Relaxed structures: amorphous SiO2/HfO2 with an oxide layer of 75% Cs and 25% Dy

Each slab has the added oxide between SiO2 below and HfO2 above. Learned potentials melted, quenched and relaxed it. DFT then relaxed only its middle, for up to 12 steps.

A slab (Cs6Dy2Hf24O102Si24), relaxed in r2SCAN:
158
Lattice="10.5 0 0 0 10.5 0 0 0 30" pbc="T T F"
O 4.412 6.795 5.114
O 7.144 5.593 5.215
O 6.762 8.245 5.254
O 9.366 8.758 5.262
O 7.743 0.365 5.448
O 1.712 7.989 5.444
Si 6.051 6.814 5.629
O 9.973 4.476 5.697
O 1.966 5.513 5.65
Si 2.872 6.86 5.835
Si 7.913 9.271 5.843
O 7.751 3.126 5.993
Si 8.308 4.665 6.019
O 5.55 1.588 6.124
Si 0.274 8.526 6.082
Si 7.18 1.645 6.323
Si 0.908 4.649 6.556
O 0.64 10.018 6.573
O 3.124 0.401 6.675
O 1.903 3.441 7.079
Si 4.538 0.977 7.242
O 5.881 6.712 7.241
O 10.245 7.582 7.282
O 8.402 5.485 7.416
O 3.268 7.054 7.412
Si 1.796 0.036 7.545
O 7.734 9.245 7.492
O 4.245 4.676 7.617
O 7.498 1.3 7.901
O 0.429 5.288 7.988
Si 4.544 6.226 7.999
Si 3.195 3.532 8.091
Si 9.655 6.299 8.067
O 5.365 10.351 8.092
O 4.045 2.17 8.2
O 1.057 1.199 8.439
Si 6.973 10.341 8.45
O 2.264 9.379 8.59
O 2.41 3.283 9.566
O 4.827 6.349 9.572
O 9.187 6.685 9.574
Si 1.589 1.876 9.858
O 7.629 10.159 9.895
Si 1.665 9.612 10.087
O 0.005 9.721 10.076
O 2.383 0.556 10.49
O 2.164 8.297 10.845
Si 9.019 9.911 10.757
O 0.512 2.176 11.026
Si 5.381 6.058 11.11
Si 8.579 6.957 11.069
O 6.995 6.572 11.182
O 8.637 8.527 11.473
O 5.253 4.633 11.71
O 9.061 0.627 11.807
O 4.388 7.165 11.936
Si 2.843 7.611 12.146
O 9.591 6.323 12.186
Si 10.408 1.4 12.383
O 1.807 6.442 12.632
O 0.96 0.163 12.745
Cs 3.183 3.019 12.872
O 2.824 8.823 13.237
Si 0.283 6.654 13.322
Cs 5.993 9.444 13.433
O 10.153 2.336 13.595
O 0.3 8.291 13.705
Si 1.417 9.49 13.765
Cs 8.021 4.228 13.931
O 0.045 5.779 14.59
O 1.701 10.1 15.244
O 3.69 1.469 15.646
O 4.247 9.319 15.693
Cs 2.849 5.429 15.807
Si 3.172 10.481 16.004
Cs 0.25 2.203 16.648
Cs 9.921 7.393 17.039
O 5.703 4.185 17.094
O 4.634 6.655 17.515
Dy 4.498 2.293 17.63
O 2.942 10.421 17.634
O 2.678 3.431 17.823
Si 5.833 5.622 17.833
O 7.179 6.57 17.769
Dy 4.87 8.842 17.762
O 6.335 0.002 17.922
O 8.589 8.764 19.429
O 0.915 1.663 19.534
O 8.549 1.766 19.475
O 5.972 2.125 19.504
O 6.002 5.213 19.489
O 0.874 5.359 19.533
O 3.462 8.645 19.536
O 3.449 1.706 19.577
O 8.581 5.146 19.62
O 0.939 8.695 19.556
Hf 7.36 10.478 19.637
O 3.357 5.345 19.706
O 6.093 8.573 19.669
Hf 2.255 3.551 19.776
Hf 2.24 10.49 19.811
Hf 7.506 7.001 19.865
Hf 7.497 3.46 20.026
Hf 2.217 6.989 20.073
Hf 10.068 1.69 21.058
Hf 4.803 1.761 21.13
Hf 10.073 5.196 21.09
Hf 10.04 8.799 21.054
Hf 4.763 5.259 21.184
Hf 4.795 8.735 21.19
O 8.95 10.491 21.241
O 3.693 3.488 21.32
O 9.004 7.016 21.251
O 3.665 10.459 21.302
O 6.21 0.057 21.409
O 8.944 3.414 21.418
O 0.952 3.511 21.486
O 3.671 7.035 21.517
O 0.993 10.469 21.512
O 6.234 3.562 21.613
O 6.251 6.888 21.554
O 0.975 6.973 21.607
O 5.087 1.741 23.25
O 10.341 1.74 23.226
O 5.086 5.241 23.249
O 10.34 5.239 23.226
O 5.086 8.74 23.25
O 10.339 8.739 23.226
O 2.369 1.733 23.435
O 7.614 1.743 23.433
O 2.368 5.235 23.433
O 7.613 5.24 23.434
O 2.369 8.736 23.435
O 7.611 8.741 23.436
Hf 1.254 3.485 23.711
Hf 6.499 3.49 23.732
Hf 1.254 6.986 23.711
Hf 6.499 6.989 23.731
Hf 1.255 10.485 23.714
Hf 6.499 10.492 23.731
Hf 3.834 1.734 24.833
Hf 9.091 1.74 24.814
Hf 3.833 5.235 24.831
Hf 9.091 5.239 24.813
Hf 3.834 8.734 24.833
Hf 9.09 8.739 24.814
O 2.686 3.485 25.249
O 5.13 3.488 25.207
O 7.945 3.491 25.25
O 10.385 3.486 25.182
O 2.686 6.984 25.249
O 5.13 6.986 25.206
O 7.944 6.989 25.248
O 10.383 6.99 25.18
O 5.129 10.488 25.206
O 7.943 10.492 25.248
O 10.382 10.489 25.181
O 2.686 10.484 25.254

A slab (Cs6Dy2Hf24O102Si24), relaxed in r2SCAN:
158
Lattice="10.5 0 0 0 10.5 0 0 0 30" pbc="T T F"
O 4.008 6.889 5.134
O 0.987 2.714 5.271
O 1.86 5.415 5.26
O 1.375 8.033 5.317
O 0.278 0.039 5.464
O 5.607 4.732 5.504
O 6.736 7.254 5.518
Si 2.464 6.873 5.73
O 9.162 8.438 5.672
Si 5.41 6.345 5.828
O 5.872 1.86 5.855
Si 0.933 4.253 5.893
O 9.908 4.815 5.999
Si 0.179 8.973 5.971
Si 1.073 1.298 6.123
O 6.916 9.828 6.117
O 2.594 0.757 6.344
Si 6.163 3.413 6.321
O 7.766 3.491 6.34
Si 7.649 8.38 6.309
Si 6.219 0.589 6.852
Si 8.824 4.387 7.139
O 1.383 4.031 7.423
O 5.21 6.527 7.426
O 2.664 7.051 7.35
O 4.829 0.07 7.548
O 0.377 8.959 7.569
O 0.527 1.597 7.653
Si 3.307 0.58 7.799
O 5.564 3.476 7.822
O 8.032 5.595 7.819
O 7.77 8.082 7.92
O 7.292 1.156 7.964
Si 3.836 6.4 8.277
O 3.392 2.081 8.422
Si 0.557 3.048 8.401
O 9.531 3.603 8.379
O 3.46 4.846 8.4
Si 4.21 3.451 8.685
Si 8.107 6.814 8.837
O 2.446 10.055 8.762
Si 1.082 9.164 8.997
O 9.567 6.806 9.511
Si 7.19 1.094 9.582
O 1.508 7.716 9.639
O 4.308 6.952 9.76
O 1.152 3.006 9.888
O 7 6.647 9.959
O 6.788 10.06 9.99
O 0.024 9.76 10.084
O 8.604 1.574 10.264
O 6.101 2.034 10.269
O 4.437 3.679 10.271
Si 0.373 6.884 10.459
Si 5.609 6.736 10.756
O 0.873 5.434 10.923
O 7.444 3.916 11.121
Si 5.802 3.596 11.159
Si 0.905 3.826 11.295
Si 8.495 2.708 11.423
Si 6.816 9.459 11.491
O 5.842 8.13 11.643
Si 10.026 9.362 11.644
Cs 2.942 0.829 11.72
O 9.883 3.428 11.748
O 5.517 5.384 11.658
O 0.008 7.761 11.776
O 8.374 9.141 11.808
O 6.217 0.073 12.539
O 1.88 3.456 12.457
O 5.497 2.807 12.601
O 0.162 10.32 12.69
O 7.991 2.014 12.832
Si 6.446 1.583 13.185
Cs 8.569 5.823 13.333
Cs 3.448 5.279 13.851
Cs 0.093 1.788 14.559
O 6.133 1.481 14.735
Cs 6.13 8.536 15.351
O 2.86 8.542 15.983
O 8.081 6.038 16.139
O 3.005 1.212 16.248
Dy 5.14 1.981 16.536
Hf 3.078 9.869 17.206
O 3.698 3.464 17.405
Cs 0.419 7.012 17.397
O 5.124 0.009 17.507
O 0.578 3.541 17.466
O 6.346 3.612 17.56
Hf 7.113 5.454 17.633
O 5.613 6.797 17.596
Hf 2.164 2.345 17.741
O 1.289 0.234 17.999
O 3.687 8.846 18.949
O 8.677 5.037 19.008
O 3.843 1.576 19.23
O 3.551 5.476 19.217
O 9.319 1.89 19.34
Dy 4.921 3.736 19.348
Hf 10.315 3.8 19.294
O 9.335 9.098 19.286
Hf 4.752 7.139 19.38
Hf 10.478 0.207 19.545
Hf 5.062 10.308 19.6
O 1.427 2.559 19.717
O 6.22 5.69 19.827
O 6.875 0.48 20.054
O 0.825 5.305 20.125
O 6.157 8.536 20.079
O 6.66 3.363 20.771
Hf 8.018 8.924 20.775
O 1.304 0.162 20.936
Hf 7.978 1.89 20.908
Hf 7.818 5.192 20.892
Hf 2.688 1.544 20.989
Hf 2.601 5.377 20.951
O 3.573 3.584 21.298
O 9.216 3.64 21.321
O 3.834 6.923 21.33
O 8.631 7.064 21.285
O 9.082 0.109 21.41
O 4.141 0.191 21.375
O 2.636 1.822 23.042
O 7.887 1.825 23.03
O 2.636 5.321 23.042
O 7.89 5.327 23.027
O 2.633 8.829 23.042
O 7.887 8.835 23.028
O 5.165 1.823 23.236
O 10.418 1.826 23.233
O 5.165 5.326 23.228
O 10.419 5.323 23.23
O 5.162 8.826 23.229
O 10.416 8.827 23.235
Hf 4.048 0.075 23.525
Hf 9.302 0.078 23.515
Hf 4.051 3.574 23.522
Hf 9.304 3.574 23.513
Hf 4.05 7.075 23.523
Hf 9.306 7.075 23.511
Hf 1.388 1.823 24.628
Hf 6.642 1.824 24.618
Hf 1.387 5.32 24.626
Hf 6.641 5.326 24.613
Hf 1.386 8.824 24.628
Hf 6.639 8.826 24.614
O 0.24 0.076 25.049
O 2.684 0.074 25.003
O 5.494 0.073 25.047
O 7.936 0.078 24.991
O 0.24 3.575 25.049
O 2.685 3.57 24.998
O 5.495 3.578 25.043
O 7.935 3.576 24.984
O 0.243 7.072 25.044
O 2.685 7.073 24.998
O 5.496 7.077 25.042
O 7.938 7.078 24.981

A slab (Cs6Dy2Hf24O102Si24), relaxed in r2SCAN:
158
Lattice="10.5 0 0 0 10.5 0 0 0 30" pbc="T T F"
O 7.545 0.778 5.215
O 10.329 0.141 5.331
O 1.851 8.677 5.443
O 4.796 1.503 5.559
O 2.276 0.732 5.709
O 6.737 3.185 5.727
O 2.401 5.958 5.661
Si 8.825 0.057 5.944
O 4.416 7.71 5.944
O 8.548 8.969 5.939
Si 6.364 1.635 5.972
Si 1.202 10.078 6.037
O 6.147 5.694 6.139
Si 2.773 7.508 6.097
O 2.776 3.269 6.219
Si 3.366 1.736 6.326
Si 2.027 4.667 6.629
O 0.393 4.509 6.675
Si 6.69 4.343 6.84
O 9.346 6.672 6.88
Si 5.548 6.995 6.901
Si 8.456 7.984 7.205
O 8.212 4.478 7.382
O 6.854 7.806 7.413
O 8.913 0.657 7.476
Si 9.656 5.201 7.491
O 6.475 1.238 7.555
O 0.888 9.844 7.627
O 2.497 7.604 7.696
O 3.584 1.217 7.842
O 5.593 3.934 7.982
O 2.55 5.073 8.117
O 4.798 6.534 8.261
Si 7.773 1.135 8.538
O 9.142 8.653 8.509
Si 3.217 6.475 8.607
Si 0.05 9.358 8.929
O 10.115 5.268 9.038
Si 3.477 1.19 9.419
O 8.398 2.292 9.44
O 2.511 2.511 9.482
O 7.281 10.443 9.535
Si 5.527 4.76 9.601
O 0.823 8.232 9.803
O 10.276 0.099 9.961
O 5.007 1.073 10.003
O 6.942 4.229 10.138
O 3.27 6.898 10.151
O 5.208 8.842 10.226
O 4.19 4.195 10.38
O 5.739 6.211 10.436
Si 5.932 10.275 10.423
O 2.747 0.186 10.47
Si 10.463 5.007 10.598
Si 8.018 3.218 10.708
Si 2.744 3.488 10.712
O 1.477 4.472 10.878
Si 4.681 7.404 10.897
O 9.381 3.948 11.202
O 10.27 6.39 11.397
Si 0.595 7.814 11.373
Si 10.224 10.475 11.587
O 9.975 8.907 11.935
Si 2.638 0.766 12.03
O 2.902 2.46 11.993
O 7.251 2.508 11.951
O 6.457 10.437 11.96
O 1.018 0.639 12.295
O 9.008 0.753 12.273
O 1.829 7.883 12.298
O 4.659 7.49 12.472
Si 7.463 1.037 12.646
O 3.506 0.111 13.157
Cs 7.538 7.573 13.186
Cs 4.906 4.609 13.474
Dy 3.079 8.352 13.996
O 7.251 1 14.209
Cs 1.181 2.457 14.777
O 2.831 6.351 14.904
Dy 5.424 0.471 15.394
O 4.711 8.901 15.454
O 1.646 9.264 15.47
O 3.648 3.791 15.918
Cs 9.25 9.714 15.858
O 3.462 0.97 16.141
O 7.334 7.398 16.106
Hf 3.092 5.62 16.635
O 5.758 2.112 16.898
Hf 5.789 8.117 16.985
Hf 2.465 9.96 17.073
O 6.623 10.043 17.156
Cs 7.591 4.61 17.321
O 4.859 6.274 17.344
Hf 3.639 2.556 17.46
O 2.212 7.109 17.826
O 1.82 1.327 17.887
O 2.018 4.203 17.881
O 4.114 9.317 18.092
Hf 6.575 1.104 18.434
O 8.501 1.613 18.471
O 4.718 4.042 18.627
O 1.204 9.517 18.711
O 4.622 1.36 19.105
O 5.983 7.817 19.138
Hf 4.909 6.069 19.498
Cs 8.699 8.266 19.538
Hf 1.752 7.719 19.595
Hf 1.513 0.84 19.808
Hf 1.488 4.299 19.775
O 10.2 3.424 19.899
O 0.571 6.175 19.952
Hf 4.812 9.37 19.953
O 2.618 2.561 20.119
O 6.739 2.525 20.168
O 3.637 7.597 20.218
Hf 8.761 2.2 20.337
Hf 4.767 3.03 20.3
O 6.537 10.358 20.32
O 3.317 5.059 20.528
O 6.355 5.283 20.501
O 10.112 0.619 20.559
O 3.036 10.303 20.578
O 1.396 3.902 22.167
O 4.897 3.902 22.165
O 8.4 3.904 22.163
O 1.389 9.153 22.16
O 4.898 9.152 22.16
O 8.408 9.154 22.16
O 1.396 1.181 22.354
O 4.897 1.177 22.356
O 8.399 1.18 22.351
O 1.395 6.428 22.356
O 4.896 6.427 22.357
O 8.397 6.43 22.352
Hf 3.144 0.066 22.643
Hf 6.65 0.065 22.641
Hf 10.147 0.061 22.645
Hf 3.144 5.313 22.65
Hf 6.647 5.314 22.647
Hf 10.145 5.311 22.647
Hf 1.396 2.646 23.749
Hf 4.898 2.649 23.746
Hf 8.399 2.647 23.745
Hf 1.394 7.9 23.744
Hf 4.897 7.899 23.743
Hf 8.399 7.899 23.743
O 3.147 3.942 24.122
O 6.649 3.941 24.118
O 10.143 3.939 24.121
O 3.143 9.193 24.111
O 6.649 9.192 24.111
O 10.148 9.191 24.123
O 3.147 1.5 24.171
O 6.648 1.5 24.169
O 10.147 1.496 24.172
O 10.144 6.748 24.172
O 3.145 6.753 24.172
O 6.647 6.752 24.17

A slab (Cs6Dy2Hf24O102Si24), relaxed in r2SCAN:
158
Lattice="10.5 0 0 0 10.5 0 0 0 30" pbc="T T F"
O 3.939 5.173 5.21
O 6.318 6.711 5.187
O 1.421 1.264 5.441
O 8.316 8.392 5.366
O 9.181 1.003 5.507
O 1.202 4.577 5.505
O 3.978 0.631 5.642
O 0.269 9.429 5.642
O 8.992 4.563 5.704
O 10.44 6.802 5.713
O 5.67 9.144 5.674
O 6.534 1.057 5.866
Si 5.37 5.598 5.879
Si 6.825 8.054 5.948
Si 0.126 0.5 6.024
O 6.305 4.277 6.035
Si 2.709 4.539 6.098
Si 9.786 8.22 6.072
Si 10.389 5.257 6.186
Si 5.329 0.082 6.316
Si 2.78 1.459 6.31
O 3.137 3.019 6.395
Si 7.97 1.132 6.589
Si 7.769 4.099 6.693
O 8.038 2.604 7.224
O 4.993 6.322 7.279
O 2.613 5.385 7.482
O 0.086 0.824 7.637
O 7.034 8.044 7.577
O 9.595 8.329 7.687
O 8.042 10.459 7.7
O 2.591 0.856 7.811
O 10.423 5.112 7.821
O 5.168 0.045 7.939
O 7.86 4.992 8.043
Si 3.793 6.082 8.322
Si 8.206 8.943 8.266
Si 1.27 0.757 8.738
O 3.26 7.64 8.708
Si 9.235 4.966 8.913
O 1.387 9.645 9.213
Si 4.914 0.392 9.477
Si 2.681 8.787 9.71
O 9.772 3.666 9.8
O 3.949 5.387 9.755
O 4.589 1.945 9.879
O 9.274 6.247 9.931
O 8.257 9.056 9.877
O 0.813 1.521 10.018
O 3.717 9.995 10.005
O 1.356 5.81 10.343
O 6.151 10.402 10.344
Si 0.541 2.979 10.611
O 6.736 3.318 10.623
O 2.033 3.566 10.599
Si 2.839 4.955 10.949
Si 5.172 2.887 11.074
Si 10.464 6.165 11.072
Si 7.533 9.96 11.059
O 2.604 8.245 11.241
O 8.22 0.979 11.298
O 4.185 3.98 11.677
Si 7.385 2.287 11.758
Cs 6.694 6.316 11.898
O 9.752 5.126 12.111
O 0.334 7.387 12.078
O 0.162 2.716 12.171
O 5.843 1.971 12.331
O 2.728 5.889 12.354
Si 1.96 7.369 12.449
O 7.363 9.206 12.424
O 8.218 3.084 12.878
Si 9.711 3.76 12.965
Cs 4.261 10.087 13.151
O 2.155 8.013 13.885
Cs 9.919 10.034 13.863
O 10.098 4.045 14.466
O 7.178 5.313 14.694
Cs 4.2 4.585 14.903
Cs 6.761 1.594 15.728
Hf 8.742 4.966 15.653
Cs 6.69 8.135 15.753
Dy 2.406 8.285 16.117
O 3.564 9.984 16.096
O 9.287 6.674 16.466
O 3.886 6.859 16.509
O 8.772 10.257 16.578
O 8.434 3.518 16.927
O 2.574 1.838 18.24
O 0.241 8.599 18.188
Dy 3.876 10.412 18.222
O 5.263 1.786 18.28
O 0.16 5.021 18.347
O 2.758 8.425 18.291
O 5.363 8.54 18.329
O 5.319 4.949 18.358
O 2.815 5.009 18.35
Hf 9.566 6.849 18.442
Hf 9.32 10.153 18.379
O 10.173 1.609 18.515
Hf 4.059 6.778 18.509
Hf 9.312 3.496 18.721
Hf 3.83 3.327 18.807
O 8.222 8.265 18.939
O 8.213 5.476 19.081
O 7.6 0.126 19.373
O 7.668 3.11 19.809
Hf 1.287 1.556 19.872
Hf 6.373 1.566 19.937
Hf 6.526 4.946 19.914
Hf 1.477 5.114 19.942
Hf 1.481 8.606 19.912
Hf 6.517 8.752 19.871
O 2.472 10.383 19.969
O 2.672 6.809 20.148
O 2.517 3.316 20.302
O 5.593 6.824 20.284
O 0.083 6.853 20.314
O 5.183 3.33 20.426
O 0.017 3.392 20.418
O 5.259 10.344 20.395
O 10.493 10.251 20.356
O 1.194 1.572 22.044
O 6.445 1.573 22.046
O 1.195 5.081 22.041
O 6.445 5.078 22.045
O 1.196 8.579 22.043
O 6.446 8.579 22.045
O 3.917 1.582 22.239
O 9.167 1.583 22.239
O 3.918 5.081 22.24
O 9.166 5.082 22.237
O 3.917 8.581 22.238
O 9.169 8.58 22.238
Hf 5.032 3.332 22.532
Hf 10.281 3.333 22.528
Hf 5.033 6.833 22.529
Hf 10.283 6.831 22.526
Hf 5.033 10.331 22.528
Hf 10.283 10.332 22.526
Hf 2.447 1.579 23.628
Hf 7.697 1.579 23.63
Hf 2.446 5.08 23.627
Hf 7.698 5.081 23.63
Hf 2.447 8.58 23.628
Hf 7.699 8.58 23.629
O 1.154 3.333 23.997
O 6.404 3.33 24.003
O 1.153 6.833 24
O 6.404 6.834 24.001
O 1.154 10.331 24
O 6.405 10.332 24.001
O 3.595 3.33 24.055
O 8.845 3.332 24.055
O 3.595 6.83 24.053
O 8.846 6.829 24.054
O 3.594 10.331 24.052
O 8.846 10.33 24.052

A slab (Cs6Dy2Hf24O102Si24), relaxed in r2SCAN:
158
Lattice="10.5 0 0 0 10.5 0 0 0 30" pbc="T T F"
O 1.486 5.811 5.045
O 1.448 0.438 5.338
O 2.027 2.975 5.3
O 0.643 8.482 5.401
O 9.312 0.175 5.719
O 3.98 1.221 5.716
O 10.128 4.132 5.797
Si 1.259 4.335 5.758
O 6.756 0.891 5.881
Si 2.407 1.551 6.034
Si 1.515 7.2 5.954
O 5.111 9.277 5.962
Si 0.287 9.986 5.96
O 3.102 7.544 6.167
Si 5.26 0.381 6.287
Si 8.188 0.898 6.693
Si 4.492 8.036 6.845
O 8.543 2.497 7.02
O 7.865 5.227 6.974
O 5.612 6.841 7.041
Si 9.067 4.085 7.053
O 1.867 4.511 7.261
O 0.76 6.857 7.36
O 0.387 9.993 7.583
O 2.063 1.444 7.664
Si 6.961 6.324 7.839
O 5.217 0.581 7.887
O 8.077 10.421 8.039
Si 0.943 5.465 8.181
O 10.018 4.666 8.304
O 7.754 7.709 8.272
O 4.125 8.691 8.302
Si 0.948 0.635 8.585
Si 7.741 9.175 9.001
Si 4.861 9.972 8.995
O 6.353 5.718 9.236
O 1.759 10.047 9.542
O 0.19 1.585 9.61
O 6.259 9.418 9.596
O 1.506 5.566 9.673
Cs 4.106 3.31 9.862
O 4.131 0.251 10.181
O 8.76 9.209 10.247
O 0.044 7.456 10.676
Si 6.332 6.315 10.781
Si 2.69 10.335 10.816
O 7.788 6.97 10.946
O 5.012 7.275 11.046
Si 1.046 6.253 11.091
Si 9.08 7.926 11.193
Si 0.437 1.548 11.316
O 6.305 2.555 11.524
O 2.062 1.108 11.552
O 0.541 3.117 11.686
O 2.514 6.562 11.704
O 3.059 9.063 11.734
O 6.154 5.132 11.832
O 8.591 4.002 11.994
Si 3.708 7.604 11.978
O 9.959 0.657 12.107
Si 7 3.753 12.239
O 0.258 5.488 12.24
Si 10.087 4.03 12.665
Cs 7.361 0.347 12.754
O 9.092 8.125 12.788
O 4.023 7.472 13.563
O 6.565 7.997 13.624
O 6.861 3.724 13.895
Si 8.149 7.714 14.055
O 10.275 3.789 14.206
O 8.162 6.087 14.34
Cs 2.724 4.369 14.383
Si 5.331 7.411 14.529
Si 7.074 4.977 14.902
O 5.599 5.813 14.873
O 8.536 8.633 15.276
O 5.209 8.089 15.979
Cs 10.212 1.646 16.265
O 7.184 4.535 16.419
Cs 5.449 2.086 16.65
Cs 10.242 6.195 16.607
Dy 7.07 9.152 16.87
O 7.851 0.566 17.399
Dy 5.577 5.912 17.395
O 3.808 4.397 17.505
O 7.546 7.257 17.577
O 1.617 2.233 19.009
O 4.385 6.494 19.108
O 6.773 9.302 19.128
O 6.817 2.439 19.227
O 9.332 2.388 19.233
Hf 2.85 3.946 19.22
O 6.736 5.53 19.226
O 1.765 5.902 19.151
O 9.27 9.23 19.22
O 1.565 9.348 19.186
O 4.099 2.143 19.255
O 9.319 5.76 19.324
O 4.055 9.409 19.266
Hf 8.008 0.621 19.399
Hf 8.04 7.54 19.541
Hf 2.765 0.549 19.682
Hf 2.775 7.676 19.661
Hf 8.03 4.024 19.756
Hf 0.212 2.326 20.715
Hf 0.285 5.805 20.745
Hf 0.118 9.321 20.739
Hf 5.452 9.334 20.744
Hf 5.455 2.329 20.765
O 1.331 4.037 20.801
Hf 5.419 5.845 20.79
O 6.548 0.576 20.903
O 4.053 4.181 20.927
O 1.323 0.595 21.049
O 6.579 7.552 20.955
O 9.305 0.563 21.139
O 1.319 7.589 21.051
O 6.603 4.053 21.207
O 9.327 7.574 21.219
O 4.046 0.56 21.27
O 9.349 4.046 21.275
O 4.025 7.616 21.282
O 5.2 2.327 22.893
O 10.447 2.336 22.881
O 5.204 5.829 22.891
O 10.449 5.834 22.885
O 5.204 9.322 22.896
O 10.451 9.331 22.886
O 2.673 2.322 23.077
O 7.92 2.337 23.085
O 2.674 5.821 23.079
O 7.922 5.839 23.09
O 2.678 9.32 23.084
O 7.922 9.334 23.088
Hf 3.79 0.573 23.375
Hf 9.035 0.586 23.368
Hf 3.79 4.074 23.37
Hf 9.035 4.086 23.37
Hf 3.792 7.57 23.374
Hf 9.037 7.585 23.374
Hf 1.2 2.324 24.465
Hf 6.451 2.332 24.479
Hf 1.201 5.822 24.468
Hf 6.451 5.832 24.481
Hf 1.202 9.322 24.47
Hf 6.453 9.329 24.483
O 10.404 0.585 24.839
O 5.157 4.081 24.848
O 10.408 4.082 24.841
O 10.405 7.58 24.847
O 2.345 0.572 24.893
O 5.154 0.579 24.854
O 7.597 0.583 24.898
O 2.349 4.071 24.892
O 7.6 4.083 24.901
O 2.346 7.569 24.893
O 5.154 7.573 24.856
O 7.599 7.585 24.907

A slab (Cs6Dy2Hf24O102Si24), relaxed in r2SCAN:
158
Lattice="10.5 0 0 0 10.5 0 0 0 30" pbc="T T F"
O 3.78 10.468 5.109
O 1.109 0.936 5.188
O 9.047 0.356 5.398
O 6.567 9.819 5.368
O 8.426 7.992 5.526
Si 2.573 0.771 5.868
Si 8.095 9.594 5.9
Si 10.237 1.318 6.022
O 10.096 2.97 6.033
O 6.473 6.124 6.024
Si 5.128 10.182 6.033
O 3.135 2.263 6.207
O 8.878 5.301 6.272
Si 7.968 6.648 6.382
O 5.051 3.951 6.552
O 5.435 1.147 6.715
O 4.681 8.892 6.918
Si 4.541 2.48 7.003
Si 9.962 4.317 6.995
Si 5.628 5.337 7.175
O 0.673 5.413 7.274
O 2.347 10.496 7.304
O 8.275 9.634 7.513
O 10.433 0.871 7.577
O 2.32 7.533 7.693
O 4.578 6.407 7.783
Si 3.906 7.888 7.932
O 7.896 7.128 7.951
Si 0.96 6.769 8.168
O 10.276 7.886 8.156
Si 1.273 0.52 8.408
O 9.624 3.639 8.442
O 6.603 4.826 8.374
Si 8.754 8.41 8.464
O 4.354 2.448 8.609
O 2.054 1.608 9.358
O 4.043 8.212 9.493
O 6.196 9.576 9.489
O 0.835 9.896 9.492
Si 6.899 5.467 9.844
O 1.142 6.46 9.765
Si 3.546 1.998 9.93
Si 9.368 3.961 9.999
O 8.822 8.876 9.984
O 8.528 5.373 10.094
O 6.389 6.981 10.116
Si 5.469 8.269 10.236
O 4.412 0.774 10.566
Si 10.226 9.486 10.575
O 0.334 3.926 10.692
Si 5.776 10.463 10.802
O 8.499 2.947 10.938
O 6.128 4.598 10.945
O 3.491 3.027 11.169
Si 1.31 7.024 11.302
O 9.76 0.288 11.393
O 7.01 0.73 11.463
O 0.27 8.327 11.554
O 5.345 9.087 11.657
O 2.684 7.231 11.965
Si 0.52 4.358 12.234
O 0.319 5.98 12.237
Si 8.38 0.234 12.275
Si 8.395 3.001 12.577
Si 6.117 4.875 12.567
Si 3.506 3.42 12.775
O 1.89 3.861 12.907
O 8.114 9.33 12.916
O 4.547 4.69 12.989
O 6.877 6.199 13.013
O 7.015 3.597 13.144
O 9.715 3.851 13.085
Dy 8.791 7.296 13.175
O 8.552 1.533 13.251
Cs 2.056 10.1 13.749
O 3.877 2.343 13.906
Cs 6.025 0.174 14.561
Cs 1.834 6.146 14.733
O 9.232 7.234 15.123
O 10.161 9.958 15.204
Cs 10.362 2.206 15.732
Cs 4.503 7.803 16.11
Hf 3.91 2.513 16.223
O 2.667 1.105 16.27
O 2.813 4.182 16.349
Hf 9.984 8.634 16.534
O 5.857 1.867 16.736
Cs 7.589 4.749 16.68
O 1.302 7.82 16.672
O 8.557 2.339 17.986
O 8.901 7.085 17.991
O 8.491 9.757 17.956
O 6.038 6.63 18.061
O 5.948 9.652 18.066
Hf 7.111 0.942 18.2
O 3.577 2.724 18.237
O 3.351 6.341 18.234
O 0.571 9.684 18.152
Hf 2.274 4.507 18.324
O 3.225 9.526 18.303
Dy 1.99 0.943 18.486
O 0.802 3.097 18.511
Hf 1.901 7.934 18.647
Hf 7.174 8.114 18.648
O 0.865 5.893 18.739
O 5.764 1.18 19.637
Hf 9.649 2.63 19.65
O 5.737 4.472 19.709
Hf 4.765 6.287 19.716
Hf 9.725 6.401 19.731
Hf 4.565 9.748 19.762
Hf 9.804 9.824 19.763
Hf 4.681 2.857 19.912
O 0.377 0.996 19.996
O 8.341 0.917 20.142
O 8.939 4.529 20.087
O 0.455 8.069 20.064
O 5.781 8.067 20.144
O 3.166 4.46 20.191
O 3.299 0.948 20.267
O 3.263 7.97 20.276
O 8.42 8.076 20.275
O 4.387 2.753 21.896
O 9.634 2.752 21.89
O 9.637 6.248 21.889
O 4.386 6.254 21.897
O 4.389 9.749 21.895
O 9.636 9.749 21.89
O 1.861 2.755 22.092
O 7.107 2.753 22.084
O 1.86 6.256 22.091
O 7.109 6.256 22.083
O 1.859 9.757 22.092
O 7.111 9.753 22.084
Hf 2.975 1.005 22.384
Hf 8.224 1.005 22.372
Hf 2.975 4.507 22.381
Hf 8.224 4.504 22.37
Hf 2.973 8.007 22.383
Hf 8.225 8.004 22.371
Hf 0.388 2.754 23.477
Hf 5.641 2.752 23.478
Hf 0.387 6.252 23.477
Hf 5.643 6.254 23.478
Hf 0.386 9.753 23.478
Hf 5.643 9.751 23.478
O 9.595 1.004 23.845
O 9.594 4.505 23.845
O 9.594 8.004 23.845
O 1.535 1.005 23.907
O 4.349 1.003 23.853
O 6.79 1.003 23.9
O 1.536 4.504 23.904
O 4.348 4.507 23.853
O 6.788 4.504 23.897
O 1.533 8.004 23.905
O 4.347 8.009 23.852
O 6.791 8.002 23.901
